Relaxed structures from a DFT study of AlMe3 adsorbed on bare β-Si3N4(10-10)

They can include metastable forms and reference structures, such as a clean host or a free molecule. Learned potentials proposed many of the starting structures, and made any amorphous part.

A slab (AlC3H21N48Si36), relaxed in r2SCAN+rVV10 with the first 48 atoms held:
109
Lattice="11.5584 0 0 -1.5723 11.451 0 0 0 27" pbc="T T F"
H 10.957 0.417 5
H 8.768 2.325 5
H 6.58 4.234 5
H 4.391 6.143 5
H 2.203 8.051 5
H 0.014 9.96 5
H 4.838 0.961 6.159
H 2.649 2.869 6.159
H 0.461 4.778 6.159
H 9.831 6.686 6.159
H 7.642 8.595 6.159
H 5.454 10.504 6.159
Si 10.872 0.317 6.477
Si 8.683 2.225 6.477
Si 6.495 4.134 6.477
Si 4.306 6.042 6.477
Si 2.118 7.951 6.477
Si -0.071 9.859 6.477
N 5.232 0.477 6.955
N 9.247 0.663 6.975
N 3.044 2.386 6.955
N 7.058 2.571 6.975
N 0.855 4.294 6.955
N 4.87 4.48 6.975
N 10.225 6.203 6.955
N 2.681 6.388 6.975
N 8.037 8.111 6.955
N 0.493 8.297 6.975
N 5.848 10.02 6.955
N 9.863 10.205 6.975
N 0.355 1.511 7.179
N 9.725 3.42 7.179
N 7.536 5.328 7.179
N 5.348 7.237 7.179
N 3.159 9.145 7.179
N 0.971 11.054 7.179
Si 1.998 1.187 7.629
Si -0.191 3.095 7.629
Si 9.18 5.003 7.629
Si 6.991 6.912 7.629
Si 4.803 8.82 7.629
Si 2.614 10.729 7.629
Si 6.138 1.516 7.997
Si 3.95 3.425 7.997
Si 1.761 5.333 7.997
Si -0.427 7.242 7.997
Si 8.943 9.15 7.997
Si 6.754 11.059 7.997
N 7.27 0.629 8.925
N 5.096 2.523 8.925
N 2.871 4.416 8.915
N 0.71 6.336 8.921
N 10.063 8.244 8.923
N 7.88 10.139 8.914
N 9.34 5.16 9.327
N 2.146 1.298 9.37
N 4.919 8.96 9.37
N 2.769 10.879 9.358
N -0.234 3.001 9.456
N 6.926 6.837 9.456
Si 3.339 0.467 10.327
Si 3.933 10.032 10.328
Si 1.231 2.42 10.396
Si 10.464 4.357 10.387
Si 8.387 6.168 10.385
Si 6.151 8.208 10.397
Si 7.423 0.717 10.633
Si 5.171 2.676 10.634
Si 2.97 4.517 10.671
Si 0.735 6.413 10.69
Si 10.152 8.276 10.693
Si 7.972 10.236 10.668
Si 10.209 1.782 10.817
Si 5.864 5.571 10.816
N 9.127 0.493 10.92
N 4.721 4.334 10.919
N 2.47 6.162 11.063
N 0.289 8.06 11.074
N 9.671 9.96 11.063
Si 3.537 7.386 11.247
Si -0.807 11.172 11.246
N 0.199 1.274 11.313
N 6.776 2.244 11.325
N 9.455 3.195 11.262
N 7.366 5.013 11.257
N 5.153 7.035 11.316
N 2.966 8.943 11.348
N 0.814 10.818 11.349
N 4.24 1.464 11.354
N 2.105 3.349 11.383
N -0.16 5.237 11.361
N 9.124 7.214 11.365
N 6.947 9.206 11.382
N 4.79 11.069 11.356
Si 1.292 9.196 11.841
Si 7.893 3.512 11.915
Al 5.548 0.827 12.473
C 1.203 9.078 13.682
C 7.908 3.531 13.755
H 1.479 8.071 14.009
H 0.179 9.248 14.027
H 8.611 4.303 14.078
H 8.233 2.576 14.173
H 6.926 3.771 14.168
H 1.859 9.793 14.181
C 5.576 0.865 14.402
H 4.838 0.171 14.815
H 6.548 0.573 14.805
H 5.327 1.853 14.796

A slab (AlC3H21N48Si36), relaxed in r2SCAN+rVV10 with the first 48 atoms held:
109
Lattice="11.5584 0 0 -1.5723 11.451 0 0 0 27" pbc="T T F"
H 10.957 0.417 5
H 8.768 2.325 5
H 6.58 4.234 5
H 4.391 6.143 5
H 2.203 8.051 5
H 0.014 9.96 5
H 4.838 0.961 6.159
H 2.649 2.869 6.159
H 0.461 4.778 6.159
H 9.831 6.686 6.159
H 7.642 8.595 6.159
H 5.454 10.504 6.159
Si 10.872 0.317 6.477
Si 8.683 2.225 6.477
Si 6.495 4.134 6.477
Si 4.306 6.042 6.477
Si 2.118 7.951 6.477
Si -0.071 9.859 6.477
N 5.232 0.477 6.955
N 9.247 0.663 6.975
N 3.044 2.386 6.955
N 7.058 2.571 6.975
N 0.855 4.294 6.955
N 4.87 4.48 6.975
N 10.225 6.203 6.955
N 2.681 6.388 6.975
N 8.037 8.111 6.955
N 0.493 8.297 6.975
N 5.848 10.02 6.955
N 9.863 10.205 6.975
N 0.355 1.511 7.179
N 9.725 3.42 7.179
N 7.536 5.328 7.179
N 5.348 7.237 7.179
N 3.159 9.145 7.179
N 0.971 11.054 7.179
Si 1.998 1.187 7.629
Si -0.191 3.095 7.629
Si 9.18 5.003 7.629
Si 6.991 6.912 7.629
Si 4.803 8.82 7.629
Si 2.614 10.729 7.629
Si 6.138 1.516 7.997
Si 3.95 3.425 7.997
Si 1.761 5.333 7.997
Si -0.427 7.242 7.997
Si 8.943 9.15 7.997
Si 6.754 11.059 7.997
N 7.285 0.614 8.925
N 5.059 2.507 8.915
N 2.898 4.427 8.921
N 0.692 6.335 8.923
N 10.068 8.23 8.914
N 7.886 10.172 8.925
N -0.03 3.252 9.327
N 7.106 7.051 9.371
N 4.957 8.97 9.358
N 2.763 10.841 9.369
N 1.954 1.093 9.456
N 9.114 4.928 9.456
Si 6.121 8.124 10.329
Si 3.955 10.009 10.327
Si 3.42 0.512 10.396
Si 1.094 2.449 10.386
Si 10.575 4.259 10.385
Si 8.339 6.3 10.397
Si 7.359 0.768 10.634
Si 8.04 10.259 10.632
Si 5.158 2.608 10.671
Si 2.924 4.505 10.69
Si 0.782 6.367 10.693
Si 10.161 8.328 10.669
Si 8.052 3.662 10.816
Si -0.733 11.325 10.817
N 6.909 2.425 10.919
N 9.743 10.035 10.919
N 4.659 4.253 11.063
N 2.477 6.152 11.073
N 0.3 8.051 11.063
Si 5.725 5.478 11.247
Si 1.381 9.264 11.246
N 8.965 0.335 11.324
N 0.086 1.286 11.262
N 9.555 3.104 11.257
N 7.341 5.126 11.316
N 3.002 8.91 11.347
N 0.816 10.817 11.313
N 4.294 1.44 11.384
N 2.029 3.329 11.361
N -0.246 5.306 11.365
N 5.154 7.035 11.351
N 9.136 7.298 11.382
N 6.979 9.16 11.355
N 4.856 11.006 11.355
Si 3.48 7.288 11.841
Si 10.081 1.603 11.915
Al 6.166 10.369 12.473
C 3.381 7.176 13.682
C 10.098 1.623 13.754
H 3.677 6.178 14.019
H 2.35 7.325 14.016
H 10.78 2.414 14.076
H 10.452 0.677 14.17
H 9.11 1.832 14.171
H 4.015 7.91 14.182
C 6.202 10.407 14.402
H 5.589 9.604 14.819
H 7.211 10.268 14.796
H 5.808 11.345 14.801

A slab (AlC3H21N48Si36), relaxed in r2SCAN+rVV10 with the first 48 atoms held:
109
Lattice="11.5584 0 0 -1.5723 11.451 0 0 0 27" pbc="T T F"
H 10.957 0.417 5
H 8.768 2.325 5
H 6.58 4.234 5
H 4.391 6.143 5
H 2.203 8.051 5
H 0.014 9.96 5
H 4.838 0.961 6.159
H 2.649 2.869 6.159
H 0.461 4.778 6.159
H 9.831 6.686 6.159
H 7.642 8.595 6.159
H 5.454 10.504 6.159
Si 10.872 0.317 6.477
Si 8.683 2.225 6.477
Si 6.495 4.134 6.477
Si 4.306 6.042 6.477
Si 2.118 7.951 6.477
Si -0.071 9.859 6.477
N 5.232 0.477 6.955
N 9.247 0.663 6.975
N 3.044 2.386 6.955
N 7.058 2.571 6.975
N 0.855 4.294 6.955
N 4.87 4.48 6.975
N 10.225 6.203 6.955
N 2.681 6.388 6.975
N 8.037 8.111 6.955
N 0.493 8.297 6.975
N 5.848 10.02 6.955
N 9.863 10.205 6.975
N 0.355 1.511 7.179
N 9.725 3.42 7.179
N 7.536 5.328 7.179
N 5.348 7.237 7.179
N 3.159 9.145 7.179
N 0.971 11.054 7.179
Si 1.998 1.187 7.629
Si -0.191 3.095 7.629
Si 9.18 5.003 7.629
Si 6.991 6.912 7.629
Si 4.803 8.82 7.629
Si 2.614 10.729 7.629
Si 6.138 1.516 7.997
Si 3.95 3.425 7.997
Si 1.761 5.333 7.997
Si -0.427 7.242 7.997
Si 8.943 9.15 7.997
Si 6.754 11.059 7.997
N 7.265 0.611 8.944
N 5.079 2.506 8.929
N 2.905 4.446 8.913
N 0.707 6.344 8.93
N 10.049 8.228 8.925
N 7.869 10.137 8.929
N -0.045 3.211 9.347
N 2.093 1.259 9.382
N 9.293 5.08 9.358
N 4.908 8.952 9.37
N 2.756 10.876 9.354
N 6.907 6.799 9.466
Si 3.309 0.454 10.318
Si 10.544 4.276 10.339
Si 3.898 10.005 10.317
Si 1.141 2.432 10.364
Si 8.418 6.192 10.383
Si 6.127 8.194 10.398
Si 5.127 2.656 10.634
Si 7.417 0.645 10.659
Si 2.945 4.49 10.666
Si 0.704 6.39 10.703
Si 10.148 8.292 10.697
Si 7.953 10.225 10.699
Si 5.832 5.578 10.778
N 4.718 4.319 10.923
N 9.047 0.41 11.106
N 2.44 6.131 11.09
N 0.27 8.046 11.089
N 9.669 9.97 11.053
N 6.792 2.259 11.211
Si -0.814 11.208 11.151
N 0.146 1.283 11.306
N 9.516 3.121 11.292
Si 7.926 3.499 11.286
N 7.354 5.043 11.294
N 5.122 7.021 11.308
Si 3.5 7.359 11.256
N 2.939 8.92 11.341
N 0.8 10.805 11.33
N 4.225 1.44 11.367
N 2.099 3.3 11.357
N -0.213 5.23 11.376
N 9.117 7.236 11.377
N 6.949 9.149 11.388
N 4.732 11.036 11.374
Si 10.081 1.566 11.843
Si 1.265 9.192 11.838
Al 5.394 0.66 12.518
C 10.004 1.495 13.687
C 1.205 9.108 13.685
H 1.485 8.109 14.031
H 0.186 9.291 14.038
H 10.309 0.511 14.053
H 8.988 1.673 14.051
H 10.662 2.25 14.123
H 1.868 9.833 14.164
C 5.527 0.823 14.432
H 6.028 1.755 14.71
H 6.095 0.001 14.872
H 4.54 0.852 14.9

A slab (AlC3H21N48Si36), relaxed in r2SCAN+rVV10 with the first 48 atoms held:
109
Lattice="11.5584 0 0 -1.5723 11.451 0 0 0 27" pbc="T T F"
H 10.957 0.417 5
H 8.768 2.325 5
H 6.58 4.234 5
H 4.391 6.143 5
H 2.203 8.051 5
H 0.014 9.96 5
H 4.838 0.961 6.159
H 2.649 2.869 6.159
H 0.461 4.778 6.159
H 9.831 6.686 6.159
H 7.642 8.595 6.159
H 5.454 10.504 6.159
Si 10.872 0.317 6.477
Si 8.683 2.225 6.477
Si 6.495 4.134 6.477
Si 4.306 6.042 6.477
Si 2.118 7.951 6.477
Si -0.071 9.859 6.477
N 5.232 0.477 6.955
N 9.247 0.663 6.975
N 3.044 2.386 6.955
N 7.058 2.571 6.975
N 0.855 4.294 6.955
N 4.87 4.48 6.975
N 10.225 6.203 6.955
N 2.681 6.388 6.975
N 8.037 8.111 6.955
N 0.493 8.297 6.975
N 5.848 10.02 6.955
N 9.863 10.205 6.975
N 0.355 1.511 7.179
N 9.725 3.42 7.179
N 7.536 5.328 7.179
N 5.348 7.237 7.179
N 3.159 9.145 7.179
N 0.971 11.054 7.179
Si 1.998 1.187 7.629
Si -0.191 3.095 7.629
Si 9.18 5.003 7.629
Si 6.991 6.912 7.629
Si 4.803 8.82 7.629
Si 2.614 10.729 7.629
Si 6.138 1.516 7.997
Si 3.95 3.425 7.997
Si 1.761 5.333 7.997
Si -0.427 7.242 7.997
Si 8.943 9.15 7.997
Si 6.754 11.059 7.997
N 7.284 0.617 8.919
N 5.075 2.526 8.907
N 2.888 4.416 8.921
N 0.681 6.32 8.917
N 10.064 8.226 8.909
N 7.875 10.154 8.928
N -0.049 3.226 9.353
N 7.114 7.058 9.369
N 4.932 8.959 9.363
N 2.795 10.864 9.354
N 1.968 1.113 9.459
N 9.119 4.927 9.473
Si 6.114 8.13 10.309
Si 3.879 9.96 10.348
Si 3.444 0.471 10.411
Si 1.178 2.485 10.377
Si 10.635 4.351 10.385
Si 8.356 6.347 10.409
Si 7.329 0.758 10.623
Si 8.049 10.237 10.634
Si 5.173 2.629 10.655
Si 2.945 4.551 10.688
Si 0.818 6.478 10.691
Si 10.24 8.354 10.668
Si 8.057 3.714 10.787
Si -0.655 11.305 10.82
N 6.943 2.446 10.896
N 9.757 10.066 10.909
N 4.685 4.281 11.045
N 2.514 6.196 11.039
N 0.354 8.125 11.048
N 9.016 0.399 11.157
N 0.164 1.305 11.306
Si 10.118 1.638 11.315
N 9.582 3.192 11.317
N 7.367 5.16 11.335
Si 5.746 5.505 11.26
N 0.856 10.831 11.32
N 4.852 10.99 11.345
N 4.323 1.451 11.361
N 2.061 3.373 11.38
N -0.191 5.376 11.369
N 5.186 7.062 11.364
N 9.159 7.354 11.372
N 6.964 9.172 11.366
N 3.014 8.937 11.478
Si 3.502 7.313 11.861
Si 1.327 9.265 11.889
Al 5.898 10.094 12.522
C 3.521 6.955 13.685
C 1.018 9.234 13.716
H 4.059 6.014 13.847
H 0.022 9.655 13.882
H 2.52 6.803 14.085
H 1.015 8.234 14.145
H 4.02 7.728 14.274
H 1.733 9.857 14.257
C 5.93 10.116 14.445
H 6.565 10.926 14.816
H 6.328 9.184 14.853
H 4.932 10.282 14.858

A slab (AlC3H21N48Si36), relaxed in r2SCAN+rVV10 with the first 48 atoms held:
109
Lattice="11.5584 0 0 -1.5723 11.451 0 0 0 27" pbc="T T F"
H 10.957 0.417 5
H 8.768 2.325 5
H 6.58 4.234 5
H 4.391 6.143 5
H 2.203 8.051 5
H 0.014 9.96 5
H 4.838 0.961 6.159
H 2.649 2.869 6.159
H 0.461 4.778 6.159
H 9.831 6.686 6.159
H 7.642 8.595 6.159
H 5.454 10.504 6.159
Si 10.872 0.317 6.477
Si 8.683 2.225 6.477
Si 6.495 4.134 6.477
Si 4.306 6.042 6.477
Si 2.118 7.951 6.477
Si -0.071 9.859 6.477
N 5.232 0.477 6.955
N 9.247 0.663 6.975
N 3.044 2.386 6.955
N 7.058 2.571 6.975
N 0.855 4.294 6.955
N 4.87 4.48 6.975
N 10.225 6.203 6.955
N 2.681 6.388 6.975
N 8.037 8.111 6.955
N 0.493 8.297 6.975
N 5.848 10.02 6.955
N 9.863 10.205 6.975
N 0.355 1.511 7.179
N 9.725 3.42 7.179
N 7.536 5.328 7.179
N 5.348 7.237 7.179
N 3.159 9.145 7.179
N 0.971 11.054 7.179
Si 1.998 1.187 7.629
Si -0.191 3.095 7.629
Si 9.18 5.003 7.629
Si 6.991 6.912 7.629
Si 4.803 8.82 7.629
Si 2.614 10.729 7.629
Si 6.138 1.516 7.997
Si 3.95 3.425 7.997
Si 1.761 5.333 7.997
Si -0.427 7.242 7.997
Si 8.943 9.15 7.997
Si 6.754 11.059 7.997
N 7.255 0.589 8.928
N 5.062 2.509 8.927
N 2.913 4.447 8.929
N 0.693 6.333 8.921
N 10.061 8.228 8.923
N 7.878 10.152 8.932
N -0.026 3.224 9.34
N 2.107 1.265 9.382
N 7.081 7.01 9.368
N 4.891 8.917 9.385
N 2.769 10.881 9.354
N 9.114 4.904 9.46
Si 3.324 0.463 10.315
Si 6.192 8.18 10.348
Si 3.934 10.036 10.316
Si 1.135 2.412 10.363
Si 10.592 4.251 10.397
Si 8.335 6.283 10.384
Si 7.438 0.717 10.638
Si 5.184 2.634 10.631
Si 2.908 4.475 10.685
Si 0.727 6.422 10.687
Si 10.164 8.299 10.692
Si 7.947 10.237 10.705
Si 8.064 3.647 10.846
N 6.902 2.387 10.978
N 9.054 0.43 11.098
N 4.649 4.234 11.072
N 2.468 6.159 11.057
N 0.3 8.073 11.06
N 9.673 9.967 11.06
Si 5.729 5.459 11.217
Si 3.529 7.4 11.169
Si -0.811 11.205 11.173
N 0.143 1.274 11.305
N 9.57 3.134 11.307
N 7.331 5.105 11.323
N 5.15 7.012 11.307
N 0.815 10.823 11.345
N 4.264 1.428 11.375
N 2.047 3.301 11.378
N -0.182 5.27 11.369
N 9.175 7.213 11.383
N 2.97 8.957 11.354
N 6.942 9.154 11.39
N 4.762 11.09 11.366
Si 1.286 9.206 11.837
Si 10.076 1.583 11.86
Al 5.29 0.51 12.555
C 10.024 1.47 13.702
C 1.198 9.087 13.681
H 10.304 0.47 14.045
H 1.484 8.083 14.008
H 0.169 9.246 14.017
H 9.018 1.677 14.077
H 10.708 2.197 14.143
H 1.839 9.809 14.192
C 5.337 0.578 14.476
H 5.988 1.395 14.802
H 4.35 0.772 14.9
H 4.164 11.11 14.907

A slab (AlC3H21N48Si36), relaxed in r2SCAN+rVV10 with the first 48 atoms held:
109
Lattice="11.5584 0 0 -1.5723 11.451 0 0 0 27" pbc="T T F"
H 10.957 0.417 5
H 8.768 2.325 5
H 6.58 4.234 5
H 4.391 6.143 5
H 2.203 8.051 5
H 0.014 9.96 5
H 4.838 0.961 6.159
H 2.649 2.869 6.159
H 0.461 4.778 6.159
H 9.831 6.686 6.159
H 7.642 8.595 6.159
H 5.454 10.504 6.159
Si 10.872 0.317 6.477
Si 8.683 2.225 6.477
Si 6.495 4.134 6.477
Si 4.306 6.042 6.477
Si 2.118 7.951 6.477
Si -0.071 9.859 6.477
N 5.232 0.477 6.955
N 9.247 0.663 6.975
N 3.044 2.386 6.955
N 7.058 2.571 6.975
N 0.855 4.294 6.955
N 4.87 4.48 6.975
N 10.225 6.203 6.955
N 2.681 6.388 6.975
N 8.037 8.111 6.955
N 0.493 8.297 6.975
N 5.848 10.02 6.955
N 9.863 10.205 6.975
N 0.355 1.511 7.179
N 9.725 3.42 7.179
N 7.536 5.328 7.179
N 5.348 7.237 7.179
N 3.159 9.145 7.179
N 0.971 11.054 7.179
Si 1.998 1.187 7.629
Si -0.191 3.095 7.629
Si 9.18 5.003 7.629
Si 6.991 6.912 7.629
Si 4.803 8.82 7.629
Si 2.614 10.729 7.629
Si 6.138 1.516 7.997
Si 3.95 3.425 7.997
Si 1.761 5.333 7.997
Si -0.427 7.242 7.997
Si 8.943 9.15 7.997
Si 6.754 11.059 7.997
N 7.265 0.624 8.908
N 5.086 2.522 8.924
N 2.877 4.419 8.922
N 0.697 6.319 8.907
N 10.046 8.216 8.92
N 7.875 10.139 8.915
N 5.001 8.999 9.342
N 2.141 1.318 9.356
N 9.322 5.161 9.364
N 7.107 7.026 9.378
N -0.241 3.024 9.472
N 2.593 10.669 9.456
Si 8.387 6.287 10.313
Si 6.141 8.17 10.336
Si 3.362 0.568 10.383
Si 1.257 2.432 10.393
Si 10.554 4.437 10.401
Si 4.051 10.021 10.408
Si 10.225 8.356 10.636
Si 7.982 10.293 10.633
Si 7.374 0.7 10.656
Si 5.145 2.599 10.684
Si 2.954 4.566 10.691
Si 0.852 6.457 10.666
Si 10.251 1.797 10.815
N 9.139 0.535 10.893
N 0.381 8.163 10.902
Si 1.521 9.396 10.856
N 6.873 2.358 11.049
N 4.692 4.277 11.038
N 2.526 6.21 11.05
N 9.689 10.002 10.974
Si 5.745 5.524 11.176
N 0.22 1.3 11.344
N 9.557 3.256 11.337
Si 7.94 3.57 11.26
N 7.381 5.138 11.29
N 5.169 7.06 11.308
N 3.042 8.915 11.321
N 0.8 10.858 11.336
Si -0.809 11.194 11.333
N 4.233 1.471 11.39
N 2.006 3.443 11.384
N -0.199 5.429 11.372
N 9.164 7.303 11.392
N 7.095 9.09 11.385
N 4.924 10.997 11.364
Si 3.514 7.347 11.865
Al 8.101 8.173 12.762
H 6.383 6.261 13.637
C 3.445 7.205 13.697
H -1.28 9.322 13.66
H 8.944 10.488 13.67
C 9.201 9.434 13.841
H 3.74 6.209 14.035
C 7.167 6.939 13.985
H 2.422 7.375 14.044
H 4.099 7.939 14.171
H 7.931 6.313 14.462
H 6.714 7.526 14.792
H 9.06 9.261 14.913

A slab (AlC3H21N48Si36), relaxed in r2SCAN+rVV10 with the first 48 atoms held:
109
Lattice="11.5584 0 0 -1.5723 11.451 0 0 0 27" pbc="T T F"
H 10.957 0.417 5
H 8.768 2.325 5
H 6.58 4.234 5
H 4.391 6.143 5
H 2.203 8.051 5
H 0.014 9.96 5
H 4.838 0.961 6.159
H 2.649 2.869 6.159
H 0.461 4.778 6.159
H 9.831 6.686 6.159
H 7.642 8.595 6.159
H 5.454 10.504 6.159
Si 10.872 0.317 6.477
Si 8.683 2.225 6.477
Si 6.495 4.134 6.477
Si 4.306 6.042 6.477
Si 2.118 7.951 6.477
Si -0.071 9.859 6.477
N 5.232 0.477 6.955
N 9.247 0.663 6.975
N 3.044 2.386 6.955
N 7.058 2.571 6.975
N 0.855 4.294 6.955
N 4.87 4.48 6.975
N 10.225 6.203 6.955
N 2.681 6.388 6.975
N 8.037 8.111 6.955
N 0.493 8.297 6.975
N 5.848 10.02 6.955
N 9.863 10.205 6.975
N 0.355 1.511 7.179
N 9.725 3.42 7.179
N 7.536 5.328 7.179
N 5.348 7.237 7.179
N 3.159 9.145 7.179
N 0.971 11.054 7.179
Si 1.998 1.187 7.629
Si -0.191 3.095 7.629
Si 9.18 5.003 7.629
Si 6.991 6.912 7.629
Si 4.803 8.82 7.629
Si 2.614 10.729 7.629
Si 6.138 1.516 7.997
Si 3.95 3.425 7.997
Si 1.761 5.333 7.997
Si -0.427 7.242 7.997
Si 8.943 9.15 7.997
Si 6.754 11.059 7.997
N 7.263 0.596 8.914
N 5.082 2.538 8.925
N 2.908 4.431 8.925
N 0.682 6.324 8.915
N 10.08 8.244 8.921
N 7.874 10.153 8.923
N 7.151 7.069 9.327
N 2.152 1.336 9.358
N -0.042 3.207 9.369
N 2.73 10.868 9.371
N 9.136 4.91 9.456
N 4.737 8.745 9.456
Si 3.316 0.489 10.329
Si 1.15 2.375 10.327
Si 10.601 4.329 10.396
Si 8.275 6.266 10.386
Si 6.198 8.076 10.385
Si 3.962 10.117 10.397
Si 5.235 2.625 10.632
Si 2.982 4.585 10.634
Si 7.356 0.694 10.669
Si 0.781 6.426 10.671
Si 10.105 8.322 10.69
Si 7.963 10.184 10.693
Si 8.021 3.691 10.817
Si 3.675 7.479 10.816
N 6.938 2.401 10.92
N 2.532 6.243 10.919
N 9.054 0.417 11.063
N 0.282 8.07 11.063
N 9.659 9.969 11.073
Si 10.135 1.63 11.246
Si 1.348 9.295 11.248
N 0.197 1.276 11.348
N 9.569 3.183 11.313
N 4.588 4.152 11.324
N 7.267 5.103 11.262
N 5.178 6.921 11.257
N 2.964 8.943 11.316
N 0.777 10.852 11.349
N 4.173 1.526 11.355
N 2.051 3.373 11.355
N -0.083 5.257 11.383
N 9.21 7.146 11.361
N 6.936 9.123 11.365
N 4.759 11.115 11.382
Si -0.896 11.105 11.841
Si 5.704 5.42 11.915
Al 3.36 2.735 12.473
C -0.99 10.989 13.682
C 5.721 5.438 13.755
H -0.692 9.99 14.013
H 9.538 11.136 14.02
H 6.419 6.215 14.078
H 1.217 0.27 14.183
H 6.055 4.486 14.171
H 4.738 5.669 14.17
C 3.392 2.768 14.402
H 2.679 2.05 14.816
H 4.375 2.504 14.799
H 3.116 3.747 14.8

A slab (AlC3H21N48Si36), relaxed in r2SCAN+rVV10 with the first 48 atoms held:
109
Lattice="11.5584 0 0 -1.5723 11.451 0 0 0 27" pbc="T T F"
H 10.957 0.417 5
H 8.768 2.325 5
H 6.58 4.234 5
H 4.391 6.143 5
H 2.203 8.051 5
H 0.014 9.96 5
H 4.838 0.961 6.159
H 2.649 2.869 6.159
H 0.461 4.778 6.159
H 9.831 6.686 6.159
H 7.642 8.595 6.159
H 5.454 10.504 6.159
Si 10.872 0.317 6.477
Si 8.683 2.225 6.477
Si 6.495 4.134 6.477
Si 4.306 6.042 6.477
Si 2.118 7.951 6.477
Si -0.071 9.859 6.477
N 5.232 0.477 6.955
N 9.247 0.663 6.975
N 3.044 2.386 6.955
N 7.058 2.571 6.975
N 0.855 4.294 6.955
N 4.87 4.48 6.975
N 10.225 6.203 6.955
N 2.681 6.388 6.975
N 8.037 8.111 6.955
N 0.493 8.297 6.975
N 5.848 10.02 6.955
N 9.863 10.205 6.975
N 0.355 1.511 7.179
N 9.725 3.42 7.179
N 7.536 5.328 7.179
N 5.348 7.237 7.179
N 3.159 9.145 7.179
N 0.971 11.054 7.179
Si 1.998 1.187 7.629
Si -0.191 3.095 7.629
Si 9.18 5.003 7.629
Si 6.991 6.912 7.629
Si 4.803 8.82 7.629
Si 2.614 10.729 7.629
Si 6.138 1.516 7.997
Si 3.95 3.425 7.997
Si 1.761 5.333 7.997
Si -0.427 7.242 7.997
Si 8.943 9.15 7.997
Si 6.754 11.059 7.997
N 7.275 0.618 8.93
N 5.092 2.533 8.913
N 2.881 4.43 8.928
N 0.701 6.333 8.945
N 10.052 8.222 8.931
N 7.875 10.135 8.923
N 2.736 10.863 9.347
N 2.082 1.268 9.383
N -0.036 3.233 9.354
N 9.323 5.104 9.369
N 4.888 8.92 9.358
N 6.911 6.794 9.466
Si 1.119 2.367 10.321
Si 10.499 4.247 10.317
Si 3.92 10.051 10.339
Si 3.372 0.485 10.365
Si 8.401 6.211 10.396
Si 6.105 8.207 10.384
Si 3.033 4.487 10.631
Si 7.331 0.61 10.703
Si 5.144 2.571 10.667
Si 0.723 6.479 10.661
Si 10.141 8.313 10.702
Si 7.931 10.227 10.694
Si 5.844 5.568 10.776
N 4.735 4.303 10.921
N 9.031 0.406 11.089
N 6.84 2.293 11.09
N 0.271 8.062 11.107
N 9.66 9.979 11.053
N 2.411 6.076 11.215
Si -0.806 11.202 11.15
N 0.15 1.294 11.332
N 9.548 3.154 11.339
Si 7.925 3.499 11.255
N 7.37 5.059 11.304
N 5.107 7.002 11.298
Si 3.498 7.358 11.293
N 2.908 8.882 11.293
N 0.79 10.8 11.306
N 4.096 1.556 11.359
N 1.964 3.416 11.367
N -0.16 5.221 11.374
N 9.229 7.158 11.39
N 7.042 9.049 11.373
N 4.749 10.98 11.376
Si 10.044 1.536 11.837
Si 1.29 9.232 11.844
Al 1.044 4.483 12.514
C 9.972 1.459 13.684
C 1.237 9.143 13.688
H 10.289 0.473 14.034
H 8.944 1.602 14.031
H 1.549 8.158 14.049
H 0.223 9.316 14.059
H 1.902 9.893 14.122
H 10.602 2.211 14.165
C 1.218 4.662 14.424
H 2.213 5.031 14.69
H 0.479 5.349 14.841
H 1.106 3.699 14.928

A slab (AlC3H21N48Si36), relaxed in r2SCAN+rVV10 with the first 48 atoms held:
109
Lattice="11.5584 0 0 -1.5723 11.451 0 0 0 27" pbc="T T F"
H 10.957 0.417 5
H 8.768 2.325 5
H 6.58 4.234 5
H 4.391 6.143 5
H 2.203 8.051 5
H 0.014 9.96 5
H 4.838 0.961 6.159
H 2.649 2.869 6.159
H 0.461 4.778 6.159
H 9.831 6.686 6.159
H 7.642 8.595 6.159
H 5.454 10.504 6.159
Si 10.872 0.317 6.477
Si 8.683 2.225 6.477
Si 6.495 4.134 6.477
Si 4.306 6.042 6.477
Si 2.118 7.951 6.477
Si -0.071 9.859 6.477
N 5.232 0.477 6.955
N 9.247 0.663 6.975
N 3.044 2.386 6.955
N 7.058 2.571 6.975
N 0.855 4.294 6.955
N 4.87 4.48 6.975
N 10.225 6.203 6.955
N 2.681 6.388 6.975
N 8.037 8.111 6.955
N 0.493 8.297 6.975
N 5.848 10.02 6.955
N 9.863 10.205 6.975
N 0.355 1.511 7.179
N 9.725 3.42 7.179
N 7.536 5.328 7.179
N 5.348 7.237 7.179
N 3.159 9.145 7.179
N 0.971 11.054 7.179
Si 1.998 1.187 7.629
Si -0.191 3.095 7.629
Si 9.18 5.003 7.629
Si 6.991 6.912 7.629
Si 4.803 8.82 7.629
Si 2.614 10.729 7.629
Si 6.138 1.516 7.997
Si 3.95 3.425 7.997
Si 1.761 5.333 7.997
Si -0.427 7.242 7.997
Si 8.943 9.15 7.997
Si 6.754 11.059 7.997
N 7.288 0.618 8.905
N 5.065 2.506 8.915
N 2.866 4.399 8.92
N 0.678 6.322 8.909
N 10.071 8.239 8.92
N 7.879 10.154 8.925
N 2.792 10.927 9.343
N 2.122 1.295 9.378
N -0.028 3.235 9.364
N 7.126 7.049 9.357
N 9.136 4.925 9.473
N 4.769 8.773 9.456
Si 3.385 0.496 10.337
Si 1.212 2.465 10.313
Si 10.642 4.361 10.4
Si 8.346 6.329 10.393
Si 6.215 8.162 10.382
Si 3.929 10.128 10.41
Si 5.216 2.628 10.631
Si 2.99 4.585 10.637
Si 7.355 0.722 10.653
Si 0.811 6.491 10.668
Si 10.213 8.319 10.688
Si 7.964 10.219 10.685
Si 8.062 3.708 10.813
N 6.95 2.446 10.892
N 2.567 6.257 10.903
Si 3.646 7.542 10.858
N 9.067 0.446 11.048
N 4.696 4.277 10.972
N 0.343 8.116 11.048
N 9.69 10 11.036
Si -0.763 11.2 11.173
N 0.206 1.317 11.291
Si 10.134 1.659 11.259
N 9.603 3.217 11.335
N 7.362 5.152 11.346
Si 5.745 5.479 11.333
N 5.194 7.027 11.336
N 2.966 8.984 11.325
N 0.838 10.838 11.309
N 4.16 1.572 11.386
N 2.107 3.378 11.392
N -0.048 5.297 11.374
N 9.246 7.213 11.381
N 6.987 9.148 11.393
N 4.775 11.131 11.363
Si 1.346 9.239 11.866
Al 3.117 2.445 12.762
H 1.451 0.492 13.644
H 5.301 3.591 13.658
H 3.967 4.757 13.664
C 1.217 9.142 13.698
C 4.223 3.703 13.838
C 2.029 1.352 13.991
H 1.512 8.146 14.037
H 0.191 9.309 14.037
H 1.865 9.878 14.176
H 1.316 2.026 14.483
H 2.679 0.972 14.786
H 4.081 3.535 14.91
